Relaxed point defects in In2C3N6 (R-3c)

Each is one defect in a periodic cell, named by the atoms that it adds and removes. Nearby atoms may have rearranged, and its site needn't be the most stable one. Unless it was free, the lattice is the bulk crystal's, which may come from another functional.

One interstitial Cu atom (C18CuIn12N36, charge +1), relaxed in r2SCAN:
67
Lattice="-3.0472 -1.7593 -9.6381 -9.1415 -5.2778 0 -9.1415 5.2778 0" pbc="T T T"
In -12.206 -3.485 -9.54
In -6.109 -3.423 -9.546
In -9.155 1.764 -9.536
Cu -15.62 -1.073 -9.095
N -17.383 -1.75 -8.453
N -14.147 0.117 -8.483
N -10.963 -4.939 -8.384
N -14.09 -3.776 -8.412
N -7.967 -3.842 -8.423
N -11.558 -1.7 -8.41
N -5.435 -1.701 -8.392
N -7.925 0.325 -8.409
N -11.036 1.469 -8.389
C -14.125 -0.108 -7.252
C -10.983 -5.27 -7.203
C -8.231 -3.665 -7.235
C -14.337 -3.622 -7.219
C -17.237 -1.613 -7.219
C -11.27 -1.578 -7.226
C -5.154 -1.58 -7.205
C -7.95 0.007 -7.226
C -11.297 1.626 -7.202
N -8.519 -3.544 -6.054
N -14.049 -0.31 -6.057
N -10.949 -5.6 -6.026
N -14.618 -3.51 -6.034
N -17.119 -1.444 -6.021
N -11.013 -1.41 -6.042
N -4.9 -1.409 -6.022
N -7.916 -0.311 -6.045
N -11.592 1.74 -6.018
In -9.148 -1.743 -4.9
In -3.046 -1.745 -4.864
In -15.249 -1.763 -4.826
In -9.157 -5.254 -4.7
In -12.177 0 -4.732
In -6.101 0.008 -4.736
N -9.777 -3.467 -3.57
N -13.416 -1.411 -3.589
N -7.321 -1.441 -3.602
N -10.326 -0.322 -3.586
N -4.237 -0.328 -3.585
N -6.726 1.777 -3.564
N -16.439 -0.334 -3.541
N -12.823 1.778 -3.527
N -10.373 3.848 -3.55
C -10.067 -3.336 -2.388
C -13.38 -1.711 -2.4
C -7.303 -1.727 -2.415
C -16.181 -0.137 -2.36
C -10.09 -0.133 -2.401
C -3.99 -0.137 -2.403
C -7.014 1.922 -2.385
C -10.356 3.548 -2.365
C -13.07 1.833 -2.336
N -10.328 -3.156 -1.205
N -13.401 -2.005 -1.213
N -7.339 -2.012 -1.223
N -15.895 0.008 -1.175
N -9.836 0.01 -1.21
N -3.719 0.011 -1.217
N -7.277 2.122 -1.206
N -10.393 3.238 -1.177
N -13.296 1.926 -1.122
In -12.196 -3.485 -0.074
In -6.161 -3.45 -0.093
In -9.134 1.779 -0.089

One interstitial Cu atom (C18CuIn12N36, charge +3), loosely relaxed in r2SCAN:
67
Lattice="-3.0472 -1.7593 -9.6381 -9.1415 -5.2778 0 -9.1415 5.2778 0" pbc="T T T"
In -12.238 -3.533 -9.622
In -9.118 1.75 -9.563
N -10.956 -4.92 -8.48
N -14.075 -3.933 -8.457
N -7.968 -3.776 -8.511
N -17.685 -1.733 -8.403
N -11.631 -1.738 -8.445
N -7.88 0.317 -8.403
N -10.982 1.416 -8.421
N -5.487 -1.797 -8.317
N -14.025 0.408 -8.286
C -11.028 -5.279 -7.308
C -14.316 -3.724 -7.278
C -8.23 -3.627 -7.328
C -11.369 -1.599 -7.258
C -17.381 -1.598 -7.223
C -7.898 -0.009 -7.227
C -11.232 1.575 -7.233
C -5.317 -1.93 -7.127
C -14.197 0.332 -7.095
N -11.022 -5.623 -6.131
N -14.571 -3.564 -6.086
N -8.501 -3.527 -6.135
N -11.119 -1.423 -6.071
N -17.108 -1.407 -6.038
N -7.869 -0.35 -6.041
N -11.519 1.689 -6.045
N -5.142 -2.025 -5.886
N -14.348 0.225 -5.849
In -15.226 -1.775 -4.97
In -9.212 -1.773 -5.025
Cu -6.097 -3.52 -4.862
In -12.129 3.465 -4.911
In -9.198 -5.234 -4.803
In -12.113 0.008 -4.687
In -6.098 0.012 -4.744
N -6.978 -1.988 -3.868
N -16.185 0.259 -3.833
N -9.805 -3.456 -3.673
N -13.455 -1.416 -3.677
N -4.215 -0.357 -3.681
N -10.202 -0.341 -3.649
N -12.815 1.761 -3.576
N -6.751 1.801 -3.629
N -10.301 3.857 -3.587
C -7.132 -2.094 -2.624
C -16.013 0.169 -2.591
C -10.097 -3.339 -2.487
C -13.43 -1.751 -2.489
C -9.957 -0.163 -2.461
C -3.946 -0.162 -2.496
C -13.096 1.865 -2.387
C -7.013 1.964 -2.439
C -10.299 3.517 -2.409
N -7.309 -2.168 -1.432
N -15.847 0.039 -1.4
N -10.352 -3.177 -1.3
N -13.453 -2.075 -1.312
N -9.701 -0.022 -1.274
N -3.647 -0.025 -1.314
N -7.259 2.177 -1.262
N -13.367 2.02 -1.206
N -10.374 3.16 -1.236
In -12.215 -3.508 -0.157
In -15.222 1.766 -0.051
In -9.095 1.771 -0.101
In -3.062 -1.765 -0.032

One interstitial Cu atom (C18CuIn12N36, charge -1), relaxed in r2SCAN:
67
Lattice="-3.0472 -1.7593 -9.6381 -9.1415 -5.2778 0 -9.1415 5.2778 0" pbc="T T T"
In -12.184 -3.521 -9.607
In -6.089 -3.516 -9.591
In -9.141 1.756 -9.601
N -11.004 -4.992 -8.452
N -14.053 -3.795 -8.461
N -11.496 -1.758 -8.466
N -11.004 1.443 -8.46
N -7.953 -3.879 -8.391
N -17.633 -1.755 -8.433
N -5.507 -1.735 -8.392
N -7.937 0.322 -8.431
N -13.983 0.364 -8.394
C -11.046 -5.282 -7.264
C -14.291 -3.606 -7.275
C -11.211 -1.656 -7.281
C -11.247 1.628 -7.274
C -7.843 -3.695 -7.166
C -5.378 -1.947 -7.167
C -17.351 -1.634 -7.249
C -7.981 0.017 -7.247
C -14.236 0.368 -7.166
Cu -15.237 1.758 -6.18
N -11.03 -5.572 -6.074
N -14.563 -3.482 -6.087
N -17.101 -1.455 -6.064
N -10.968 -1.495 -6.091
N -7.953 -0.287 -6.061
N -11.525 1.753 -6.09
N -5.098 -1.583 -5.952
N -14.046 -0.097 -5.96
N -8.25 -3.616 -5.939
In -9.101 -1.813 -4.936
In -3.116 -1.769 -4.938
In -15.206 -1.691 -4.939
In -18.308 -0.031 -4.777
In -12.163 -0.021 -4.796
In -6.088 0.037 -4.783
N -10.376 3.782 -3.674
N -9.819 -3.518 -3.623
N -13.392 -1.468 -3.614
N -7.32 -1.412 -3.603
N -16.446 -0.352 -3.585
N -10.306 -0.362 -3.646
N -4.22 -0.316 -3.627
N -12.793 1.758 -3.602
N -6.724 1.818 -3.627
C -10.057 -0.17 -2.462
C -10.339 3.477 -2.484
C -10.079 -3.372 -2.436
C -13.374 -1.782 -2.431
C -7.288 -1.743 -2.426
C -16.17 -0.157 -2.41
C -3.948 -0.128 -2.446
C -13.11 1.901 -2.428
C -7.025 1.93 -2.444
N -10.317 -3.186 -1.25
N -9.778 -0.029 -1.279
N -3.661 0.005 -1.266
N -13.388 2.097 -1.253
N -7.293 2.092 -1.26
N -10.361 3.175 -1.302
N -13.404 -2.092 -1.246
N -7.315 -2.074 -1.247
N -15.866 -0.013 -1.232
In -12.171 -3.531 -0.056
In -6.09 -3.502 -0.065
In -9.173 1.75 -0.079

One interstitial Cu atom (C18CuIn12N36, atomic moments summing to 0.7 μB), relaxed in r2SCAN:
67
Lattice="-3.0472 -1.7593 -9.6381 -9.1415 -5.2778 0 -9.1415 5.2778 0" pbc="T T T"
In -15.222 1.751 -9.561
In -12.197 -3.525 -9.547
In -9.149 1.772 -9.544
Cu -3.08 -1.746 -8.948
N -11.136 -5.251 -8.516
N -5.136 -1.729 -8.501
N -11.177 1.739 -8.527
N -14.071 -3.837 -8.412
N -7.975 -3.818 -8.416
N -17.645 -1.724 -8.413
N -11.527 -1.738 -8.403
N -13.998 0.317 -8.398
N -7.939 0.317 -8.372
C -11.053 -5.388 -7.274
C -5.046 -1.579 -7.26
C -11.346 1.728 -7.284
C -14.327 -3.658 -7.226
C -8.226 -3.653 -7.226
C -17.35 -1.596 -7.231
C -11.25 -1.605 -7.215
C -14.04 0.003 -7.214
C -7.963 0.014 -7.184
N -10.957 -5.554 -6.074
N -4.941 -1.396 -6.062
N -11.554 1.719 -6.087
N -14.612 -3.532 -6.042
N -8.502 -3.531 -6.041
N -17.09 -1.418 -6.05
N -11.001 -1.424 -6.031
N -14.023 -0.303 -6.029
N -7.931 -0.291 -5.998
In -15.234 -1.756 -4.89
In -9.138 -1.761 -4.871
In -3.057 -1.758 -4.827
In -18.268 0.004 -4.75
In -12.192 -0.009 -4.74
In -6.101 0.018 -4.708
N -9.782 -3.502 -3.581
N -13.403 -1.47 -3.592
N -7.314 -1.456 -3.557
N -16.402 -0.326 -3.6
N -10.328 -0.346 -3.585
N -12.807 1.742 -3.559
N -10.322 3.834 -3.609
N -4.261 -0.324 -3.536
N -6.735 1.801 -3.544
C -10.06 -3.392 -2.395
C -13.386 -1.766 -2.405
C -7.279 -1.755 -2.372
C -10.076 -0.166 -2.402
C -16.166 -0.149 -2.414
C -4.013 -0.145 -2.351
C -13.085 1.853 -2.374
C -7.008 1.91 -2.357
C -10.286 3.537 -2.421
N -10.303 -3.241 -1.201
N -13.425 -2.065 -1.217
N -7.3 -2.055 -1.181
N -15.913 -0.02 -1.221
N -9.79 -0.04 -1.217
N -3.713 -0.029 -1.164
N -13.33 2.031 -1.183
N -7.254 2.063 -1.163
N -10.328 3.237 -1.231
In -12.203 -3.508 -0.07
In -15.211 1.753 -0.088
In -9.152 1.751 -0.084

One interstitial Cu atom (C18CuIn12N36, charge +2, atomic moments summing to 0.9 μB), loosely relaxed in r2SCAN:
67
Lattice="-3.0472 -1.7593 -9.6381 -9.1415 -5.2778 0 -9.1415 5.2778 0" pbc="T T T"
Cu -12.184 -7.023 -9.632
In -15.228 1.715 -9.572
In -12.161 -3.477 -9.51
In -9.139 1.751 -9.539
N -4.922 -1.812 -8.578
N -11.268 1.901 -8.617
N -14.057 -3.882 -8.452
N -17.637 -1.722 -8.453
N -11.004 -5.007 -8.403
N -7.928 -3.823 -8.383
N -11.506 -1.667 -8.419
N -13.998 0.273 -8.447
N -7.912 0.289 -8.413
C -11.43 1.842 -7.376
C -14.332 -3.692 -7.266
C -17.343 -1.581 -7.268
C -4.892 -1.621 -7.342
C -14.038 -0.03 -7.259
C -11.024 -5.273 -7.202
C -8.208 -3.649 -7.202
C -11.229 -1.549 -7.23
C -7.92 -0.015 -7.222
N -11.6 1.77 -6.179
N -14.624 -3.553 -6.088
N -17.08 -1.387 -6.087
N -4.862 -1.404 -6.148
N -14.022 -0.325 -6.071
N -11.002 -5.559 -6.016
N -8.533 -3.529 -6.024
N -10.98 -1.398 -6.042
N -7.876 -0.323 -6.04
In -15.238 -1.77 -4.909
In -3.04 -1.753 -4.857
In -9.119 -1.734 -4.872
In -9.142 -5.277 -4.786
In -12.207 -0.019 -4.768
In -6.088 0.015 -4.731
N -13.449 -1.432 -3.606
N -7.304 -1.429 -3.572
N -10.345 -0.352 -3.605
N -4.247 -0.367 -3.561
N -12.794 1.776 -3.624
N -6.704 1.798 -3.556
N -10.323 3.815 -3.634
N -9.726 -3.522 -3.468
N -16.462 -0.349 -3.5
C -10.308 3.506 -2.453
C -13.407 -1.742 -2.424
C -7.286 -1.726 -2.384
C -10.098 -0.21 -2.416
C -3.983 -0.176 -2.38
C -13.121 1.892 -2.447
C -6.997 1.934 -2.377
C -9.897 -3.596 -2.272
C -16.432 -0.135 -2.305
N -13.402 2.061 -1.266
N -10.342 3.213 -1.261
N -13.418 -2.047 -1.234
N -7.325 -2.03 -1.196
N -9.821 -0.098 -1.227
N -3.688 -0.037 -1.194
N -7.272 2.12 -1.191
N -16.401 0.053 -1.069
N -10.062 -3.655 -1.031
In -12.189 -3.51 -0.115
In -6.098 -3.477 -0.083
In -9.169 1.714 -0.143
